Relaxed structures from a DFT study of one Li atom on free-standing monolayer 1H-MoS2 with two S vacancies, one in each face and as close as they can be

They can include metastable forms and reference structures, such as a clean host or a free molecule. Learned potentials proposed many of the starting structures, and made any amorphous part.

A slab (LiMo27S52, net moment 1 μB), relaxed in r2SCAN+rVV10:
80
Lattice="14.2758 8.2421 0 -14.2758 8.2421 0 0 0 17" pbc="T T F"
S -1.557 2.707 6.422
S 1.524 2.659 6.441
S 4.733 2.747 6.449
S -4.747 2.756 6.444
S -9.54 5.512 6.444
S -6.354 5.51 6.445
S -3.175 5.493 6.443
S -0.002 5.496 6.441
S 3.163 5.47 6.449
S 6.351 5.504 6.448
S 9.55 5.522 6.446
S -11.24 8.25 6.44
S 1.59 8.247 6.443
S 4.767 8.245 6.448
S -7.976 8.26 6.447
S -4.769 8.261 6.447
S -1.591 8.255 6.443
S 7.971 8.258 6.445
S 11.227 8.268 6.443
S -6.348 11.005 6.447
S -3.154 11.025 6.443
S 0.002 11.007 6.441
S 3.162 11.009 6.441
S 6.345 10.998 6.445
S 1.538 13.805 6.432
S -1.507 13.83 6.45
Mo 1.384 0.834 7.984
Mo -1.412 0.928 7.969
Mo -0.011 3.65 7.991
Mo 3.145 3.63 8.005
Mo -6.343 3.674 7.999
Mo -3.164 3.657 7.999
Mo 6.335 3.669 8.001
Mo -7.953 6.425 7.998
Mo -4.761 6.422 7.999
Mo -1.59 6.415 7.997
Mo 1.583 6.408 7.998
Mo 4.755 6.407 8.001
Mo 7.954 6.425 7.998
Mo 11.161 6.446 7.993
Mo -9.582 9.167 7.999
Mo -6.368 9.171 7.999
Mo -3.173 9.183 7.997
Mo 0.001 9.17 7.996
Mo 3.174 9.171 7.998
Mo 6.364 9.164 7.998
Mo 9.572 9.177 7.995
Mo -4.747 11.929 7.997
Mo -1.558 11.946 7.996
Mo 1.573 11.934 7.996
Mo 4.75 11.919 7.997
Mo 3.128 14.67 7.996
Mo 0.062 14.8 7.99
S -9.541 5.512 9.549
S -0.004 5.494 9.548
S 9.554 5.523 9.546
S 4.767 8.248 9.55
S -11.25 8.251 9.544
S -7.976 8.258 9.55
S -4.768 8.262 9.549
S -1.59 8.254 9.55
S 7.974 8.258 9.549
S 11.248 8.276 9.529
S 0.002 11.006 9.55
S -1.502 13.833 9.536
S -1.548 2.694 9.56
S 1.513 2.651 9.555
S 4.739 2.744 9.554
S -4.751 2.754 9.55
S -6.355 5.511 9.551
S -3.173 5.496 9.552
S 3.161 5.477 9.553
S 6.353 5.506 9.552
S 1.589 8.248 9.55
S -6.344 11.005 9.551
S -3.153 11.026 9.55
S 3.161 11.01 9.552
S 6.344 10.999 9.551
S 1.536 13.806 9.557
Li -0.052 0.904 10.578

A slab (LiMo27S52, net moment 1 μB), relaxed in r2SCAN+rVV10:
80
Lattice="14.2758 8.2421 0 -14.2758 8.2421 0 0 0 17" pbc="T T F"
S -4.743 2.741 6.189
S -1.537 2.681 6.171
S 1.521 2.653 6.17
S 4.732 2.736 6.164
S -6.358 5.495 6.172
S -3.167 5.474 6.173
S 0.004 5.482 6.171
S 3.164 5.468 6.166
S 6.353 5.493 6.169
S -7.982 8.246 6.166
S -4.771 8.241 6.169
S -1.589 8.239 6.166
S 1.592 8.24 6.164
S 4.771 8.241 6.169
S 7.982 8.247 6.177
S -11.259 8.254 6.171
S 11.257 8.258 6.206
S -6.349 10.988 6.166
S -3.16 11.004 6.165
S 0 10.995 6.162
S 3.159 11.006 6.162
S 6.345 10.993 6.172
S -4.722 13.748 6.175
S -1.519 13.806 6.177
S 1.521 13.804 6.158
S 4.725 13.751 6.167
Mo 1.368 0.845 7.723
Mo -1.369 0.916 7.736
Mo -3.152 3.647 7.734
Mo 0.001 3.648 7.735
Mo 3.147 3.625 7.721
Mo -6.354 3.669 7.733
Mo 6.333 3.655 7.718
Mo -7.96 6.416 7.721
Mo -4.762 6.405 7.724
Mo -1.583 6.405 7.724
Mo 1.589 6.404 7.722
Mo 4.757 6.4 7.72
Mo 7.954 6.409 7.725
Mo -9.586 9.159 7.718
Mo -6.372 9.154 7.718
Mo -3.175 9.165 7.719
Mo 0.002 9.159 7.717
Mo 3.175 9.167 7.718
Mo 6.366 9.156 7.725
Mo 9.574 9.158 7.734
Mo -4.752 11.909 7.722
Mo -1.564 11.923 7.72
Mo 1.567 11.927 7.717
Mo 4.743 11.915 7.721
Mo -3.116 14.653 7.733
Mo 3.115 14.67 7.718
Mo 0.029 14.783 7.721
S 1.537 2.649 9.28
S -1.522 2.688 9.308
S 4.735 2.734 9.272
S -4.76 2.752 9.283
S -6.364 5.509 9.277
S -3.166 5.489 9.282
S 0.009 5.498 9.281
S 3.166 5.469 9.274
S 6.349 5.489 9.272
S -7.983 8.249 9.271
S -4.772 8.246 9.271
S -1.587 8.245 9.273
S 1.593 8.245 9.272
S 4.765 8.239 9.271
S 7.968 8.238 9.279
S 11.26 8.24 9.276
S -11.255 8.25 9.267
S -6.352 10.986 9.271
S -3.159 11.002 9.275
S 0.003 10.993 9.272
S 3.155 11.006 9.273
S 6.329 10.992 9.277
S -4.732 13.736 9.277
S -1.508 13.793 9.27
S 1.525 13.802 9.277
S 4.721 13.753 9.271
Li 11.081 10.048 10.842

A slab (LiMo27S52, net moment 1 μB), relaxed in r2SCAN+rVV10:
80
Lattice="14.2758 8.2421 0 -14.2758 8.2421 0 0 0 17" pbc="T T F"
S -1.552 2.695 6.445
S 1.558 13.793 6.445
S 1.522 2.625 6.48
S -4.752 2.744 6.471
S 4.734 2.733 6.479
S -9.532 5.504 6.471
S -6.35 5.501 6.472
S -3.17 5.484 6.468
S 0 5.477 6.471
S 3.159 5.455 6.477
S 6.348 5.492 6.477
S 9.546 5.512 6.475
S -11.24 8.248 6.48
S -1.588 8.243 6.472
S 1.588 8.235 6.472
S 4.763 8.233 6.476
S 7.964 8.249 6.476
S -7.972 8.251 6.477
S -4.764 8.251 6.476
S 11.21 8.264 6.475
S -6.345 10.995 6.477
S -3.149 11.016 6.476
S 0 10.998 6.471
S 3.164 10.997 6.468
S 6.344 10.988 6.472
S -1.514 13.82 6.476
Mo -1.43 0.914 7.994
Mo -3.161 3.644 8.019
Mo -0.01 3.627 8.023
Mo 3.141 3.613 8.033
Mo -6.343 3.665 8.026
Mo 6.335 3.658 8.031
Mo -7.947 6.415 8.026
Mo -4.757 6.41 8.026
Mo -1.586 6.402 8.024
Mo 1.582 6.395 8.026
Mo 4.751 6.394 8.029
Mo 7.95 6.415 8.028
Mo 11.153 6.44 8.018
Mo -12.885 9.043 8.04
Mo -9.576 9.156 8.033
Mo -6.363 9.16 8.029
Mo -3.169 9.172 8.028
Mo 0.002 9.159 8.026
Mo 3.172 9.16 8.026
Mo 6.358 9.154 8.028
Mo 9.56 9.17 8.028
Mo -4.745 11.92 8.028
Mo -1.554 11.938 8.028
Mo 1.576 11.926 8.02
Mo 4.751 11.91 8.024
Mo 3.137 14.662 8.023
Mo 0.079 14.791 7.995
S 1.517 2.635 9.582
S -1.552 2.677 9.578
S 4.737 2.735 9.585
S -4.749 2.751 9.577
S -6.35 5.5 9.579
S -3.168 5.479 9.578
S -0.002 5.475 9.577
S 3.157 5.46 9.581
S 6.349 5.494 9.581
S 9.551 5.515 9.574
S -11.235 8.238 9.583
S -7.968 8.247 9.581
S -4.763 8.249 9.579
S -1.587 8.24 9.579
S 1.588 8.235 9.579
S 4.761 8.235 9.579
S 7.963 8.248 9.58
S 11.235 8.269 9.567
S -6.343 10.994 9.581
S -3.151 11.015 9.58
S 0.008 10.996 9.577
S 3.161 11.001 9.578
S 6.342 10.99 9.579
S 4.741 13.745 9.577
S -1.497 13.839 9.567
S 1.543 13.803 9.579
Li -0.723 16.064 10.555

A slab (LiMo27S52, net moment 1 μB), relaxed in r2SCAN+rVV10:
80
Lattice="14.2758 8.2421 0 -14.2758 8.2421 0 0 0 17" pbc="T T F"
S -1.553 2.675 6.448
S 1.515 2.656 6.447
S -1.531 13.816 6.449
S 1.546 13.785 6.438
S -4.748 2.745 6.461
S 4.732 2.735 6.464
S -6.354 5.501 6.46
S -3.174 5.479 6.459
S -0.009 5.481 6.458
S 3.156 5.463 6.46
S 6.346 5.494 6.462
S 9.542 5.516 6.461
S -1.595 8.243 6.458
S 1.584 8.236 6.458
S 4.762 8.236 6.461
S 7.967 8.249 6.461
S -11.24 8.25 6.464
S -7.978 8.254 6.465
S -4.771 8.251 6.463
S 11.232 8.27 6.473
S -6.35 10.996 6.463
S -3.16 11.014 6.458
S -0.002 10.996 6.455
S 3.157 10.997 6.456
S 6.342 10.989 6.459
S 4.737 13.747 6.457
Mo 1.375 0.849 7.999
Mo -1.404 0.91 8.014
Mo -3.161 3.642 8.015
Mo -0.015 3.634 8.013
Mo 3.138 3.621 8.013
Mo -6.345 3.664 8.013
Mo 6.332 3.661 8.017
Mo -7.953 6.417 8.013
Mo -4.761 6.41 8.014
Mo -1.593 6.404 8.013
Mo 1.577 6.397 8.012
Mo 4.749 6.397 8.013
Mo 7.947 6.417 8.014
Mo 11.152 6.442 8.008
Mo -9.581 9.162 8.021
Mo -6.368 9.162 8.016
Mo -3.175 9.174 8.013
Mo -0.004 9.159 8.011
Mo 3.169 9.16 8.012
Mo 6.358 9.155 8.013
Mo 9.565 9.168 8.015
Mo -4.75 11.922 8.013
Mo -1.563 11.939 8.006
Mo 1.568 11.92 8.01
Mo 4.746 11.911 8.011
Mo 3.128 14.661 8.003
Mo 0.045 14.779 7.974
S -1.507 13.832 9.545
S 1.514 2.648 9.567
S -4.751 2.746 9.568
S -1.552 2.679 9.58
S 4.733 2.743 9.569
S -6.355 5.5 9.566
S -3.173 5.481 9.569
S -0.008 5.482 9.566
S 3.155 5.465 9.565
S 6.346 5.497 9.566
S 9.547 5.517 9.562
S -11.258 8.246 9.563
S -7.973 8.249 9.568
S -1.594 8.243 9.565
S 1.584 8.236 9.565
S 4.761 8.236 9.564
S 7.965 8.249 9.567
S -4.768 8.251 9.565
S 11.234 8.27 9.552
S -6.347 10.998 9.567
S -3.156 11.018 9.564
S -0.005 10.995 9.563
S 3.159 10.998 9.565
S 6.34 10.99 9.565
S 4.732 13.747 9.561
S 1.531 13.802 9.565
Li 0.704 15.997 10.562
